Relaxed structures: amorphous Sb40S32Te28

A learned potential made each cell by melting and quenching, and DFT then relaxed it at 0 K.

A cell of the glass, with its volume free (32 S, 40 Sb and 28 Te atoms), relaxed in r2SCAN+rVV10:
100
Lattice="14.6413 0 0 0 14.6413 0 0 0 14.6413" pbc="T T T"
Sb 11.751 0.455 0.086
Sb 13.58 8.777 0.079
Sb 6.893 11.766 0.143
S 0.381 3.858 0.221
Te 3.267 6.468 0.273
Te 4.046 2.322 0.79
Sb 9.689 8.639 0.801
Te 7.178 4.725 0.902
S 2.099 10.244 0.906
Sb 7.851 1.454 1.213
S 4.987 12.927 1.195
Te 13.943 12.824 1.324
Te 9.611 13.785 1.535
Sb 10.928 5.066 1.633
Sb 1.375 2.095 1.772
Sb 0.907 5.958 1.787
Sb 4.042 8.874 1.854
Te 11.808 10.111 1.927
S 12.66 1.828 2.022
Te 7.611 10.005 2.232
Sb 5.497 0.268 2.694
Sb 4.821 4.627 2.734
S 9.694 6.982 2.677
Sb 2.041 12.017 2.731
S 8.934 2.509 3.216
S 12.728 5.084 3.277
S 2.549 7.657 3.437
Sb 12.803 14.595 3.573
Te 1.768 4.172 3.84
S 3.979 10.721 3.981
S 0.482 10.688 4.148
Te 6.386 6.72 4.247
Sb 12.165 7.351 4.308
S 0.486 0.193 4.361
Te 7.24 13.123 4.399
S 5.556 2.872 4.454
Sb 9.366 0.538 4.739
Sb 2.281 9.368 5.225
Sb 7.66 3.758 5.393
Sb 3.285 13.499 5.547
Te 11.941 2.311 5.586
Te 14.634 6.71 5.752
Te 8.293 9.855 5.932
S 10.575 6.484 6.022
Sb 0.539 1.976 6.118
Te 12.206 10.017 6.191
S 2.893 1.067 6.549
S 8.168 1.604 6.629
S 3.319 5.936 6.707
S 11.003 13.343 6.778
Sb 5.628 6.807 6.937
Sb 5.913 13.3 6.886
Sb 14.323 12.602 6.991
S 2.133 12.192 7.307
Te 6.016 10.445 7.354
Sb 12.184 5.312 7.468
S 6.532 4.519 7.688
Sb 14.231 8.708 7.807
Sb 11.394 0.856 7.942
Sb 4.288 3.392 8.024
Sb 10.133 9.449 8.041
S 0.727 4.095 8.375
Te 14.222 0.503 8.468
Te 10.038 4.078 8.93
Sb 2.325 6.276 9.019
Sb 10.581 12.195 8.989
S 8.262 13.13 9.142
Te 5.608 1.19 9.37
S 7.841 7.243 9.432
Te 13.893 11.411 9.548
Te 12.626 7.202 9.603
S 4.131 8.075 9.587
Sb 2.455 9.808 9.999
S 3.899 4.68 10.117
Te 4.314 11.949 10.398
Sb 2.568 14.28 10.422
Sb 14.128 4.065 10.461
Sb 9.277 5.926 10.943
Sb 6.79 8.798 11.07
S 7.559 4.186 11.464
Sb 7.992 12.481 11.514
Sb 9.094 1.473 11.586
S 0.797 2.273 11.626
Te 9.335 9.996 11.738
S 0.761 5.788 11.77
Te 0.384 13.021 11.887
Sb 5.231 2.015 12.008
Te 10.491 13.686 12.171
S 2.23 9.291 12.395
Te 12.776 10.049 12.45
S 3.595 0.237 12.584
S 7.098 0.631 12.87
Sb 2.046 3.98 12.862
Sb 5.99 5.332 13.052
S 7.355 7.379 13.058
Sb 3.188 11.358 13.299
Te 10.46 2.792 13.66
S 5.323 10.119 13.767
Te 11.954 6.503 14.04
Te 1.148 14.332 14.498

A cell of the glass, with its volume free (32 S, 40 Sb and 28 Te atoms), relaxed in r2SCAN+rVV10:
100
Lattice="14.6288 0 0 0 14.6288 0 0 0 14.6288" pbc="T T T"
Te 3.048 7.547 0.383
Sb 14.593 2.231 0.515
Te 7.371 2.383 0.515
Te 3.349 1.103 0.596
S 7.297 9.132 0.572
Te 11.948 3.202 0.661
Te 7.824 13.015 1.001
Sb 6.298 7.013 1.267
Te 13.68 7.362 1.588
Sb 5.788 10.744 1.903
Sb 1.455 5.699 2.135
S 10.946 9.336 2.242
Te 3.06 9.521 2.314
Sb 13.15 10.884 2.549
Te 4.362 4.572 2.626
Te 8.493 6.003 2.77
S 11.333 12.623 2.847
S 0.048 13.195 3.029
Sb 12.65 0.117 3.236
Sb 6.829 14.505 3.245
Te 9.63 1.58 3.307
Te 0.499 2.869 3.312
Sb 3.25 2.05 3.442
Sb 7.089 3.683 3.653
Te 4.351 12.925 3.733
Sb 9.301 10.994 3.774
S 11.914 5.867 4.042
S 6.664 9.67 4.126
Sb 4.123 7.751 4.648
Te 1.405 6.958 4.753
S 13.656 9.931 4.769
Sb 12.012 3.504 4.95
S 8.014 13.164 4.943
Sb 1.046 12.413 5.256
S 1.53 0.243 5.496
Sb 5.59 11.266 5.704
S 6.819 4.957 5.776
S 10.093 10.377 5.848
S 3.529 9.804 5.896
Te 12.413 0.431 5.997
Sb 9.285 0.753 6.022
S 6.602 1.29 5.994
S 3.397 3.109 6.077
Sb 12.34 6.826 6.247
Sb 12.9 11.868 6.203
S 9.882 3.385 6.309
S 9.932 6.708 6.709
S 13.005 4.488 7.083
Sb 5.893 3.231 7.252
Sb 2.202 4.983 7.313
Te 4.639 6.58 7.422
Sb 2.865 0.618 7.523
Te 2.632 12.278 8.035
Sb 9.82 8.446 8.447
Te 9.532 12.861 8.48
Te 0.344 1.237 8.646
Sb 10.646 3.948 8.627
Te 13.606 10.701 8.723
S 5.897 13.86 8.79
S 8.107 3.051 8.884
Sb 3.538 8.749 8.939
S 6.358 10.157 8.937
Te 0.946 7.53 9.014
S 11.479 1.695 9.295
S 7.955 7.083 9.412
S 2.981 4.033 9.555
S 11.699 7.323 9.585
Sb 5.037 12.03 10.115
Sb 0.77 12.638 10.126
Sb 7.974 14.511 10.189
Sb 11.438 12.622 10.552
Sb 7.107 4.304 10.781
Te 13.788 4.489 10.827
Sb 7.043 8.806 10.9
Sb 1.824 5.695 10.964
Sb 0.961 2.169 11.233
S 10.234 10.529 11.158
Te 4.486 7.7 11.435
Sb 12.259 9.014 11.365
Te 5.529 2.049 11.588
S 1.565 10.775 11.676
Te 2.996 14.273 11.724
Sb 11.727 2.001 11.822
S 9.24 4.002 11.93
Te 7.366 12.33 11.938
S 13.828 0.714 12.245
S 14.576 7.531 12.519
Te 10.208 14.335 12.606
Te 10.638 7.58 13.309
Sb 2.112 12.313 13.547
S 6.771 5.928 13.678
Sb 13.266 5.588 13.758
Te 12.861 11.169 13.816
Sb 5.716 13.801 13.771
S 4.469 11.612 14.01
Sb 4.851 3.305 14.156
S 0.902 4.314 14.195
Sb 8.858 4.711 14.323
Sb 0.374 9.102 14.333
Sb 10.318 10.114 14.598

A cell of the glass, with its volume free (32 S, 40 Sb and 28 Te atoms), relaxed in r2SCAN+rVV10:
100
Lattice="14.6851 0 0 0 14.6851 0 0 0 14.6851" pbc="T T T"
S 7.918 3.461 0.042
Te 7.737 14.291 0.009
S 1.536 5.814 0.059
Sb 14.193 7.288 0.063
Sb 5.469 10.867 0.184
Te 3.269 2.079 0.307
Te 10.196 6.879 0.406
Sb 1.636 14.421 0.518
Te 1.243 9.528 0.806
S 7.561 9.843 0.933
Sb 9.471 12.165 0.878
Sb 13.904 11.632 1.146
S 11.509 3.369 1.302
Sb 7.472 5.457 1.472
Te 11.626 14.06 1.468
S 12.104 9.956 1.589
Te 14.382 1.455 1.717
S 4.863 4.724 1.79
Sb 5.884 0.992 2.024
Sb 9.308 2.325 1.996
Sb 4.261 7.064 2.023
S 13.816 6.373 2.291
S 4.416 13.742 2.297
Sb 1.779 3.31 2.451
Sb 11.565 5.477 2.789
S 4.708 10.41 3.037
S 8.595 4.148 3.468
S 2.305 6.927 3.504
S 14.358 11.959 3.528
Sb 7.065 9.567 3.623
Te 8.745 12.455 3.596
S 6.161 7.236 3.694
Sb 1.694 9.372 3.877
Sb 1.353 13.909 3.939
Te 9.929 8.129 4.11
Sb 11.897 10.236 4.059
S 2.806 1.81 4.199
S 10.629 1.582 4.294
Sb 11.173 13.808 4.262
Sb 5.013 12.526 4.372
Te 13.577 3.985 4.461
Te 6.396 1.039 4.873
Te 13.973 8.695 5.329
S 2.762 12.392 5.347
Te 14.41 0.146 6.043
Sb 8.879 2.083 5.97
Sb 1.806 2.312 6.413
Te 4.238 4.562 6.411
Sb 1.903 6.22 6.432
Te 2.94 8.866 6.585
Sb 5.747 7.326 6.713
Te 6.874 10.027 6.678
S 8.049 6.252 6.919
Sb 9.336 8.292 6.97
Te 8.968 14.078 7.006
Sb 13.216 4.176 7.197
S 12.043 11.605 7.189
S 11.398 2.583 7.447
S 3.077 0.493 7.454
Sb 14.515 11.508 7.485
Te 12.044 6.726 7.732
Sb 11.489 13.751 8.344
Sb 5.206 1.214 8.461
S 1.378 6.115 8.915
Te 5.411 13.102 9.113
S 14.383 9.659 9.21
S 14.514 13.051 9.504
Te 5.159 7.63 9.557
Sb 2.122 8.336 9.644
Sb 4.237 4.946 9.706
Sb 11.156 2.03 10.021
Sb 11.228 9.201 10.03
Te 9.541 12.571 10.027
Te 13.949 2.368 10.095
S 6.564 4.192 10.156
Te 8.809 7.82 10.323
S 3.894 1.92 10.454
Te 10.098 4.67 10.516
Sb 12.739 5.777 10.609
Sb 3.021 13.646 10.827
S 7.518 1.143 11.007
S 2.604 11.178 11.202
Sb 0.098 11.263 11.184
S 12.287 7.885 11.781
Sb 6.779 13.601 11.827
Sb 5.797 2.663 11.921
S 1.188 7.713 11.928
Te 6.246 10.375 12.019
Te 11.06 11.308 11.976
S 3.929 5.175 12.285
Sb 1.503 5.318 12.334
Te 0.495 14.255 12.67
S 4.511 13.974 12.811
Te 11.361 1.292 13.038
Sb 13.934 2.406 12.964
Sb 8.578 8.734 13.056
S 12.959 4.877 13.191
Sb 4.446 8.592 13.321
Te 6.597 6.738 13.366
Sb 10.496 4.272 13.66

A cell of the glass, with its volume free (32 S, 40 Sb and 28 Te atoms), relaxed in r2SCAN+rVV10:
100
Lattice="14.6425 0 0 0 14.6425 0 0 0 14.6425" pbc="T T T"
S 12.357 0.58 0.024
Te 4.434 14.461 0.002
S 14.143 4.283 0.102
Sb 0.144 0.754 0.504
Sb 8.222 4.775 0.812
Sb 8.646 12.141 0.868
S 0.237 13.057 1.297
Te 10.798 3.726 1.395
S 7.123 2.65 1.63
Te 2.935 3.755 1.569
S 1.497 6.956 1.575
Te 11.103 11.512 2.243
Sb 3.852 6.626 2.319
Sb 0.103 5.035 2.385
Te 3.707 9.688 2.373
Sb 2.427 12.931 2.543
S 7.781 13.786 2.49
Te 12.631 7.188 2.849
Sb 4.558 1.884 2.891
Sb 9.56 9.132 3.032
S 7.291 10.184 3.012
Sb 10.47 1.316 3.096
Sb 0.965 9.584 3.079
Te 13.308 1.83 3.22
Te 8.189 6.12 3.447
Te 2.215 0.689 4.094
Sb 10.746 5.11 4.122
S 1.318 11.719 4.394
Sb 7.55 12.264 4.422
S 5.137 12.793 4.635
Sb 13.105 13.006 4.597
S 1.304 7.966 4.878
S 9.773 2.661 5.017
Te 5.262 3.718 5.013
S 4.841 7.912 5.315
S 10.998 14.161 5.458
Te 2.668 4.382 5.649
Sb 13.505 7.487 5.651
Sb 14.318 2.001 5.9
S 13.799 4.95 5.882
Sb 9.852 9.564 6.024
Te 12.712 10.608 6.068
Sb 5.015 0.149 6.254
S 7.515 0.097 6.372
Sb 6.55 6.781 6.719
Te 10.571 6.903 6.681
Sb 11.404 1.529 6.88
Te 0.145 13.893 6.855
Sb 3.114 7.503 7.018
S 7.469 9.005 7.192
Sb 5.348 11.334 7.57
Te 2.672 10.338 7.68
S 4.233 13.46 8.166
Sb 8.806 0.833 8.353
Sb 13.401 4.952 8.356
S 0.047 7.002 8.418
S 8.506 3.293 8.502
Te 9.371 12.032 8.492
Sb 2.567 4.43 8.565
S 4.984 6.72 8.605
Te 4.555 2.406 8.819
S 0.438 3.125 8.766
Te 12.882 14.433 8.937
Sb 12.043 11.513 9.255
Sb 8.068 9.808 9.915
S 5.931 11.08 9.968
Te 11.18 8.607 10.315
Sb 7.046 3.295 10.514
Te 6.846 0.372 10.576
S 0.333 11.334 10.604
Te 2.691 1.051 10.685
Sb 2.754 10.859 10.67
Sb 14.238 8.161 10.838
S 11.023 0.734 10.942
Te 2.663 8.038 11.176
S 13.648 5.86 11.579
Te 7.014 6.887 11.618
Sb 9.47 13.193 11.719
Sb 9.738 5.987 11.751
S 11.834 12.128 11.76
S 2.327 4.504 11.942
Sb 4.4 13.757 11.896
Te 0.17 0.254 12.227
S 8.548 10.794 12.281
Sb 12.42 1.917 12.555
Te 9.164 3.267 12.718
Sb 10.999 9.773 12.924
S 5.338 3.323 13.072
Sb 14.556 11.716 13.076
Sb 3 2.562 13.3
Sb 0.778 5.898 13.307
S 2.381 11.495 13.433
Te 5.487 10.253 13.537
Te 13.848 9.024 13.795
Sb 6.77 1.53 14.05
Sb 2.996 9.082 14.097
S 9.399 14.018 14.08
Te 10.351 7.078 14.238
Sb 6.772 7.855 14.293
S 4.575 6.657 14.536

A cell of the glass, with its volume free (32 S, 40 Sb and 28 Te atoms), relaxed in r2SCAN+rVV10:
100
Lattice="14.6438 0 0 0 14.6438 0 0 0 14.6438" pbc="T T T"
Sb 6.172 1.533 0.286
Te 1.575 2.805 0.4
Sb 9.12 4.42 0.694
Sb 10.91 13.182 0.692
Sb 4.774 12.273 0.779
S 11.291 2.204 0.892
Sb 0.801 5.469 0.946
Te 7.935 7.042 0.901
S 11.199 10.789 1.205
Te 0.26 11.999 1.361
S 4.376 0.537 1.686
Te 5.518 4.146 1.668
S 7.92 12.758 2.113
Sb 4.891 8.208 2.357
Te 13.589 8.334 2.436
S 2.739 9.539 2.438
Sb 13.18 2.062 2.52
Sb 3.274 2.58 2.719
S 13.291 4.568 2.838
Sb 8.388 10.422 2.756
S 12.101 13.828 2.781
S 8.065 1.275 2.934
S 9.387 4.604 3.134
Sb 12.751 11.155 3.108
Te 2.328 5.695 3.421
Sb 6.504 14.169 3.795
Sb 7.317 3.477 3.92
Sb 2.436 12.856 3.922
Sb 1.264 8.725 4.225
Te 5.951 10.12 4.256
Te 0.975 0.524 4.547
S 11.713 2.127 4.503
S 9.871 11.421 4.457
Sb 10.484 0.011 4.576
Sb 12.162 7.066 4.663
S 0.747 11.208 4.743
Sb 0.276 4.346 4.843
S 5.763 6.161 4.916
S 9.109 8 5.024
Te 4.951 1.725 5.517
S 7.392 13.384 5.985
S 14.032 6.281 6.07
S 12.346 9.062 6.115
S 3.659 12.46 6.106
Sb 6.932 7.746 6.246
Sb 10.031 9.87 6.362
Te 12.025 13.228 6.583
Sb 10.474 4.296 6.845
Te 8.909 1.851 6.875
Te 3.043 8.892 6.999
Sb 5.397 4.284 7.245
Te 2.432 4.467 7.166
Sb 5.259 13.995 7.221
Sb 0.402 14.595 7.436
S 13.863 2.144 7.528
Sb 1.292 11.086 7.832
Te 8.246 5.548 7.995
S 2.627 0.915 8.055
S 6.149 11.204 8.103
Sb 9.817 14.058 8.151
Sb 2.25 6.743 8.758
S 14.42 9.68 9.245
Te 11.623 4.659 9.407
Te 5.038 6.524 9.42
Te 5.528 2.46 9.533
S 2.805 11.943 9.624
Sb 4.474 10.117 9.683
S 11.183 0.789 9.773
Te 8.719 8.752 9.751
Sb 13.59 2.384 9.949
Sb 7.701 11.433 10.053
S 11.177 12.028 10.104
Sb 9.504 2.632 10.282
Sb 2.425 0.979 10.483
Te 14.59 14.212 10.475
Te 7.883 0.052 10.871
Te 1.394 3.573 10.976
Sb 10.881 9.766 11.335
Sb 0.624 10.539 11.38
Sb 4.934 4.368 11.495
S 2.568 8.975 11.515
S 5.751 11.16 11.567
Sb 10.361 13.569 11.852
Sb 4.928 14.04 12.035
S 7.296 4.766 12.226
S 10.079 6.979 12.435
S 10.038 2.549 12.69
Sb 7.61 7.195 12.723
S 4.65 1.813 13.013
Te 13.201 5.041 13.11
Te 9.149 11.172 13.056
Sb 12.404 2.307 13.321
Te 14.032 8.733 13.257
Te 2.768 12.815 13.509
Sb 2.221 9.043 14.003
Te 13.45 13.282 14.017
S 6.438 13.466 13.968
Te 3.218 6.42 14.279
Sb 11.136 6.391 14.626
Te 5.505 9.635 14.588

A cell of the glass, with its volume free (32 S, 40 Sb and 28 Te atoms), relaxed in r2SCAN+rVV10:
100
Lattice="14.6902 0 0 0 14.6902 0 0 0 14.6902" pbc="T T T"
Te 14.611 6.359 0.027
S 5.148 0.269 0.222
S 14.287 1.988 0.18
Sb 5.92 12.645 0.501
S 4.942 3.47 0.711
Te 10.905 9.816 0.737
Te 2.794 9.209 1.043
Sb 12.633 4.5 1.076
Te 8.659 13.199 1.137
S 6.872 9.949 1.213
Sb 6.622 1.82 1.408
S 10.882 6.212 1.395
S 5.67 6.878 1.548
Sb 8.036 7.842 2.04
Te 13.624 13.402 2.181
Sb 1.445 6.932 2.42
Te 2.163 2.323 2.626
Sb 11.258 0.134 2.877
Te 8.03 4.651 3.091
S 14.322 8.378 3.257
Te 3.01 13.41 3.304
S 5.687 1.371 3.668
S 12.592 2.051 3.655
Sb 2.007 10.794 3.742
Sb 0.72 0.268 3.856
Te 0.314 4.22 3.996
S 4.063 5.089 3.955
S 8.027 8.792 4.288
Te 7.11 12.388 4.327
Sb 7.847 0.407 4.398
S 4.246 10.06 4.52
Te 12.452 5.634 4.988
S 10.827 13.543 4.976
Sb 6.071 4.235 5.114
Sb 13.044 12.428 5.52
Sb 11.354 3.1 5.57
Sb 8.806 6.826 5.578
S 2.306 7.507 5.565
Te 11.614 9.97 5.605
Sb 2.428 5.056 5.802
Sb 14.605 8.411 5.773
S 0.912 10.726 6.046
Sb 4.893 11.884 6.009
S 6.581 6.304 6.417
Te 7.793 1.413 7.022
Sb 3.742 1.723 6.964
S 13.034 2.03 7.041
Te 1.67 14.527 7.227
S 6.058 10.212 7.535
Sb 10.564 14.628 7.698
Te 8.853 12.398 7.989
S 14.565 5.214 8.125
Sb 12.294 6.581 8.127
Te 9.292 7.989 8.191
Sb 3.211 8.911 8.189
S 10.81 4.589 8.32
Sb 10.899 10.461 8.319
Te 12.899 12.975 8.318
Sb 5.619 14.602 8.256
S 3.797 6.582 8.809
Te 0.473 8.902 9.093
Sb 12.545 3.087 9.226
Te 3.153 3.153 9.339
Te 6.981 4.532 9.492
Te 2.729 13.463 9.599
Sb 5.873 11.237 9.799
Te 10.428 1.394 10.242
Sb 0.374 6.234 10.315
S 6.323 0.661 10.447
Sb 5.666 7.098 10.373
S 4.085 9.582 10.505
Sb 1.285 1.326 10.592
S 12.653 6.431 10.672
S 7.651 9.819 10.716
Sb 0.114 11.616 10.768
Sb 5.486 2.853 11.328
Sb 9.13 4.474 11.522
S 0.334 3.57 11.798
Te 12.717 9.825 11.782
Te 10.221 12.639 11.776
S 14.308 13.644 12.292
Te 4.46 5.858 12.69
Te 8.75 7.119 12.705
Te 2.938 1.089 12.836
Sb 1.361 9.969 12.784
S 6.649 12.645 12.776
Sb 12.742 1.914 12.902
S 7.711 3.061 12.941
Sb 8.323 10.836 12.895
Te 3.321 12.07 12.979
Sb 9.142 0.024 13.439
S 11.641 4.063 13.527
Sb 12.337 11.743 13.808
Sb 1.482 3.352 13.998
Sb 11.381 7.444 14.009
Sb 1.195 13.46 14.24
S 11.317 0.556 14.481
Sb 5.254 8.642 14.542
Sb 6.639 5.069 14.592
S 0.158 11.081 14.659
